Relaxed crystal structures

PdSn3V16O48 (P2), relaxed in r2SCAN:
{"group": "P2", "cell": {"a": 10.158, "b": 8.824, "c": 11.726, "beta": 109.78}, "sites": [["Pd", "1a", 0, 0.9914, 0], ["Sn", "1b", 0, 0.9906, 0.5], ["Sn", "1c", 0.5, 0.494, 0], ["Sn", "1d", 0.5, 0.4915, 0.5], ["V", "2e", 0.1957, 0.3287, 0.4892], ["V", "2e", 0.1957, 0.3211, 0.9912], ["V", "2e", 0.6964, 0.8306, 0.4894], ["V", "2e", 0.7018, 0.8318, 0.9875], ["V", "2e", 0.2103, 0.5061, 0.2472], ["V", "2e", 0.2068, 0.5045, 0.7495], ["V", "2e", 0.7107, 0.0102, 0.247], ["V", "2e", 0.7189, 0.0087, 0.7517], ["O", "2e", 0.1065, 0.988, 0.1746], ["O", "2e", 0.1145, 0.9986, 0.6782], ["O", "2e", 0.617, 0.5014, 0.1771], ["O", "2e", 0.6145, 0.4966, 0.6784], ["O", "2e", 0.1294, 0.8254, 0.4739], ["O", "2e", 0.1225, 0.8284, 0.9766], ["O", "2e", 0.6298, 0.3272, 0.4729], ["O", "2e", 0.6298, 0.3272, 0.9722], ["O", "2e", 0.1345, 0.4272, 0.3525], ["O", "2e", 0.1332, 0.4146, 0.8521], ["O", "2e", 0.6359, 0.9275, 0.3519], ["O", "2e", 0.6338, 0.9275, 0.85], ["O", "2e", 0.133, 0.1502, 0.4705], ["O", "2e", 0.1354, 0.1401, 0.9771], ["O", "2e", 0.632, 0.653, 0.4718], ["O", "2e", 0.6372, 0.6539, 0.9726], ["O", "2e", 0.1469, 0.4206, 0.0971], ["O", "2e", 0.1481, 0.4222, 0.599], ["O", "2e", 0.6544, 0.9253, 0.0979], ["O", "2e", 0.6537, 0.9271, 0.6009], ["O", "2e", 0.1701, 0.6801, 0.232], ["O", "2e", 0.1595, 0.6766, 0.7369], ["O", "2e", 0.6704, 0.1847, 0.2325], ["O", "2e", 0.6833, 0.1848, 0.7402]]}

Sn4V16O47Se (P1), relaxed in r2SCAN:
{"group": "P1", "cell": {"a": 10.364, "b": 8.91, "c": 11.736, "alpha": 89.94, "beta": 110.11, "gamma": 90.65}, "sites": [["Se", "1a", 0.0991, 0.7599, 0.9477], ["Sn", "1a", 0.9986, 1.0024, -0.0011], ["Sn", "1a", -0.0016, 0.9899, 0.5], ["Sn", "1a", 0.5127, 0.4867, 0], ["Sn", "1a", 0.4991, 0.4908, 0.4979], ["V", "1a", 0.2019, 0.3183, 0.4876], ["V", "1a", 0.8042, 0.3305, 0.5107], ["V", "1a", 0.2049, 0.3298, 0.9881], ["V", "1a", 0.8131, 0.3407, 0.0139], ["V", "1a", 0.6949, 0.8304, 0.4924], ["V", "1a", 0.297, 0.8221, 0.5089], ["V", "1a", 0.6905, 0.832, 0.9904], ["V", "1a", 0.3244, 0.8276, 0.0145], ["V", "1a", 0.2114, 0.5023, 0.2479], ["V", "1a", 0.785, 0.5132, 0.7483], ["V", "1a", 0.2245, 0.5001, 0.7449], ["V", "1a", 0.7945, 0.514, 0.255], ["V", "1a", 0.7075, 0.0054, 0.2494], ["V", "1a", 0.2888, 0.0075, 0.7488], ["V", "1a", 0.698, 0.0146, 0.7477], ["V", "1a", 0.2864, 0.0099, 0.2539], ["O", "1a", 0.1146, 1.0016, 0.1788], ["O", "1a", 0.8701, 0.0206, 0.8226], ["O", "1a", 0.1153, 0.9925, 0.6779], ["O", "1a", 0.8808, 0.9985, 0.3228], ["O", "1a", 0.6234, 0.4937, 0.1793], ["O", "1a", 0.3964, 0.4903, 0.8224], ["O", "1a", 0.6128, 0.4951, 0.6761], ["O", "1a", 0.3846, 0.4983, 0.3202], ["O", "1a", 0.1256, 0.8241, 0.473], ["O", "1a", 0.8666, 0.8322, 0.5295], ["O", "1a", 0.86, 0.8497, 0.0334], ["O", "1a", 0.6324, 0.3313, 0.4719], ["O", "1a", 0.3732, 0.3226, 0.5237], ["O", "1a", 0.6418, 0.3259, 0.9774], ["O", "1a", 0.3768, 0.3321, 0.0278], ["O", "1a", 0.1388, 0.4114, 0.3492], ["O", "1a", 0.8618, 0.4289, 0.6483], ["O", "1a", 0.148, 0.427, 0.8508], ["O", "1a", 0.8712, 0.4421, 0.1493], ["O", "1a", 0.6344, 0.9266, 0.355], ["O", "1a", 0.3606, 0.9197, 0.6462], ["O", "1a", 0.6273, 0.9279, 0.853], ["O", "1a", 0.3572, 0.9277, 0.1483], ["O", "1a", 0.1367, 0.1422, 0.4715], ["O", "1a", 0.8707, 0.1563, 0.5284], ["O", "1a", 0.1391, 0.1539, 0.9701], ["O", "1a", 0.8835, 0.1698, 0.0357], ["O", "1a", 0.6303, 0.6537, 0.4732], ["O", "1a", 0.363, 0.6469, 0.5251], ["O", "1a", 0.6428, 0.6485, 0.9718], ["O", "1a", 0.398, 0.6604, 0.0319], ["O", "1a", 0.1559, 0.4249, 0.0952], ["O", "1a", 0.851, 0.4336, 0.8989], ["O", "1a", 0.1566, 0.4134, 0.5965], ["O", "1a", 0.8524, 0.4257, 0.4025], ["O", "1a", 0.6382, 0.9164, 0.1008], ["O", "1a", 0.3527, 0.9327, 0.9006], ["O", "1a", 0.6468, 0.9251, 0.5995], ["O", "1a", 0.3434, 0.9198, 0.4009], ["O", "1a", 0.1662, 0.6725, 0.2387], ["O", "1a", 0.82, 0.6881, 0.7582], ["O", "1a", 0.1875, 0.6726, 0.726], ["O", "1a", 0.8278, 0.6884, 0.2728], ["O", "1a", 0.6672, 0.177, 0.2327], ["O", "1a", 0.3278, 0.1811, 0.757], ["O", "1a", 0.6476, 0.1828, 0.7283], ["O", "1a", 0.3302, 0.1821, 0.27]]}

BiSn4V15O48 (P1), relaxed in r2SCAN:
{"group": "P1", "cell": {"a": 10.347, "b": 8.884, "c": 11.703, "alpha": 89.25, "beta": 109.81, "gamma": 89.52}, "sites": [["Bi", "1a", 0.2265, 0.2986, 1.0228], ["Sn", "1a", -0.0063, 0.9782, -0.014], ["Sn", "1a", -0.0009, 0.9923, 0.5024], ["Sn", "1a", 0.5114, 0.4878, 0.0021], ["Sn", "1a", 0.5004, 0.4932, 0.5009], ["V", "1a", 0.1994, 0.3279, 0.4988], ["V", "1a", 0.8023, 0.3282, 0.5109], ["V", "1a", 0.8183, 0.3329, 0.0121], ["V", "1a", 0.6955, 0.8283, 0.4855], ["V", "1a", 0.3, 0.8378, 0.506], ["V", "1a", 0.6903, 0.8351, 0.9834], ["V", "1a", 0.2914, 0.8026, 0.0071], ["V", "1a", 0.208, 0.5153, 0.258], ["V", "1a", 0.7904, 0.5136, 0.7487], ["V", "1a", 0.2178, 0.4995, 0.7596], ["V", "1a", 0.8028, 0.5117, 0.2539], ["V", "1a", 0.7161, 0.0131, 0.2471], ["V", "1a", 0.2843, -0.0059, 0.7557], ["V", "1a", 0.7024, 0.0113, 0.7379], ["V", "1a", 0.2734, -0.002, 0.2369], ["O", "1a", 0.1046, 0.9767, 0.1701], ["O", "1a", 0.8746, 0.9949, 0.8101], ["O", "1a", 0.1124, 0.9879, 0.6808], ["O", "1a", 0.8882, 1.0006, 0.3233], ["O", "1a", 0.6313, 0.5149, 0.178], ["O", "1a", 0.3921, 0.4854, 0.8261], ["O", "1a", 0.617, 0.5026, 0.6777], ["O", "1a", 0.3808, 0.4869, 0.3239], ["O", "1a", 0.1301, 0.8296, 0.4743], ["O", "1a", 0.8673, 0.829, 0.5255], ["O", "1a", 0.1199, 0.8017, 0.9692], ["O", "1a", 0.8613, 0.8258, 0.0165], ["O", "1a", 0.6305, 0.3316, 0.4729], ["O", "1a", 0.3712, 0.3329, 0.5327], ["O", "1a", 0.6478, 0.3324, 0.974], ["O", "1a", 0.4257, 0.3065, 0.0515], ["O", "1a", 0.1352, 0.4278, 0.3617], ["O", "1a", 0.8629, 0.4246, 0.6469], ["O", "1a", 0.1437, 0.4169, 0.8595], ["O", "1a", 0.8755, 0.4243, 0.1509], ["O", "1a", 0.638, 0.927, 0.3471], ["O", "1a", 0.3583, 0.9247, 0.6461], ["O", "1a", 0.6299, 0.9363, 0.8466], ["O", "1a", 0.3499, 0.892, 0.1494], ["O", "1a", 0.1351, 0.1513, 0.4799], ["O", "1a", 0.8655, 0.1502, 0.53], ["O", "1a", 0.14, 0.1054, 0.9546], ["O", "1a", 0.8844, 0.1563, 0.0236], ["O", "1a", 0.6306, 0.653, 0.4671], ["O", "1a", 0.3715, 0.6648, 0.5203], ["O", "1a", 0.6234, 0.6617, 0.9652], ["O", "1a", 0.36, 0.6278, 0.0291], ["O", "1a", 0.1374, 0.4441, 0.1073], ["O", "1a", 0.8562, 0.4347, 0.9007], ["O", "1a", 0.1535, 0.4189, 0.6078], ["O", "1a", 0.8522, 0.4215, 0.4027], ["O", "1a", 0.655, 0.9308, 0.0977], ["O", "1a", 0.3474, 0.8993, 0.9037], ["O", "1a", 0.6417, 0.9237, 0.5904], ["O", "1a", 0.3363, 0.95, 0.3943], ["O", "1a", 0.1774, 0.6915, 0.254], ["O", "1a", 0.8282, 0.6866, 0.7551], ["O", "1a", 0.1776, 0.6742, 0.7458], ["O", "1a", 0.851, 0.6814, 0.2709], ["O", "1a", 0.6759, 0.1866, 0.2339], ["O", "1a", 0.3252, 0.1656, 0.7767], ["O", "1a", 0.6654, 0.1854, 0.7206], ["O", "1a", 0.3019, 0.1768, 0.211]]}

NiSn3V16O48 (P1), relaxed in r2SCAN:
{"group": "P1", "cell": {"a": 10.541, "b": 9.79, "c": 9.959, "alpha": 74.24, "beta": 93.4, "gamma": 82.05}, "sites": [["Ni", "1a", 0.9914, 0.0007, 0.9965], ["Sn", "1a", 0.241, 0.2524, 0.4848], ["Sn", "1a", 0.493, 0.5019, 0.9957], ["Sn", "1a", 0.7465, 0.753, 0.5043], ["V", "1a", 0.1835, 0.0572, 0.2614], ["V", "1a", 0.4425, 0.3074, 0.7708], ["V", "1a", 0.6959, 0.5617, 0.2754], ["V", "1a", 0.9413, 0.8179, 0.7835], ["V", "1a", 0.2858, 0.7794, 0.0531], ["V", "1a", 0.5484, 0.0298, 0.5515], ["V", "1a", 0.8062, 0.2679, 0.0515], ["V", "1a", 0.0579, 0.5218, 0.5615], ["V", "1a", 0.4492, 0.1526, 0.1103], ["V", "1a", 0.7065, 0.4032, 0.6136], ["V", "1a", 0.9534, 0.6709, 0.1132], ["V", "1a", 0.1976, 0.9033, 0.6033], ["V", "1a", 0.3114, 0.5919, 0.3936], ["V", "1a", 0.5459, 0.8496, 0.8941], ["V", "1a", 0.8113, 0.0937, 0.3983], ["V", "1a", 0.0625, 0.3207, 0.9004], ["O", "1a", 0.0494, 0.1558, 0.8808], ["O", "1a", 0.3073, 0.4272, 0.3701], ["O", "1a", 0.5533, 0.6793, 0.8793], ["O", "1a", 0.813, 0.9246, 0.3843], ["O", "1a", 0.9262, 0.8477, 0.107], ["O", "1a", 0.1918, 0.0743, 0.6134], ["O", "1a", 0.4369, 0.325, 0.1193], ["O", "1a", 0.6923, 0.5744, 0.6263], ["O", "1a", 0.8347, 0.1175, 0.9987], ["O", "1a", 0.0731, 0.3792, 0.4979], ["O", "1a", 0.3184, 0.6277, 0.0052], ["O", "1a", 0.574, 0.8768, 0.5059], ["O", "1a", 0.9143, 0.9678, 0.8371], ["O", "1a", 0.1575, 0.2085, 0.3117], ["O", "1a", 0.4146, 0.4585, 0.8204], ["O", "1a", 0.6683, 0.7103, 0.3278], ["O", "1a", 0.0576, 0.0462, 0.1527], ["O", "1a", 0.3176, 0.2967, 0.6629], ["O", "1a", 0.5695, 0.5475, 0.1706], ["O", "1a", 0.8122, 0.8105, 0.6785], ["O", "1a", 0.1381, 0.876, 0.9834], ["O", "1a", 0.4089, 0.1289, 0.4661], ["O", "1a", 0.6619, 0.3681, 0.9798], ["O", "1a", 0.9171, 0.629, 0.4937], ["O", "1a", 0.1963, 0.92, 0.4181], ["O", "1a", 0.4597, 0.1684, 0.9269], ["O", "1a", 0.7189, 0.4207, 0.4299], ["O", "1a", 0.9604, 0.6714, 0.9326], ["O", "1a", 0.406, 0.8756, 0.9856], ["O", "1a", 0.6759, 0.1199, 0.4964], ["O", "1a", 0.9293, 0.3644, 0.9949], ["O", "1a", 0.1852, 0.612, 0.505], ["O", "1a", 0.3276, 0.0486, 0.1882], ["O", "1a", 0.5823, 0.304, 0.6878], ["O", "1a", 0.8354, 0.5649, 0.1914], ["O", "1a", 0.0761, 0.8098, 0.6924], ["O", "1a", 0.3049, 0.7387, 0.2338], ["O", "1a", 0.5442, 0.9906, 0.7314], ["O", "1a", 0.8104, 0.2282, 0.2327], ["O", "1a", 0.0683, 0.464, 0.7427], ["O", "1a", 0.5839, 0.0701, 0.1911], ["O", "1a", 0.8407, 0.3206, 0.6955], ["O", "1a", 0.0911, 0.5991, 0.1958], ["O", "1a", 0.3335, 0.817, 0.6774], ["O", "1a", 0.4441, 0.5823, 0.4821], ["O", "1a", 0.668, 0.8495, 0.9944], ["O", "1a", 0.9378, 0.0918, 0.4939], ["O", "1a", 0.191, 0.3065, 0.9991]]}
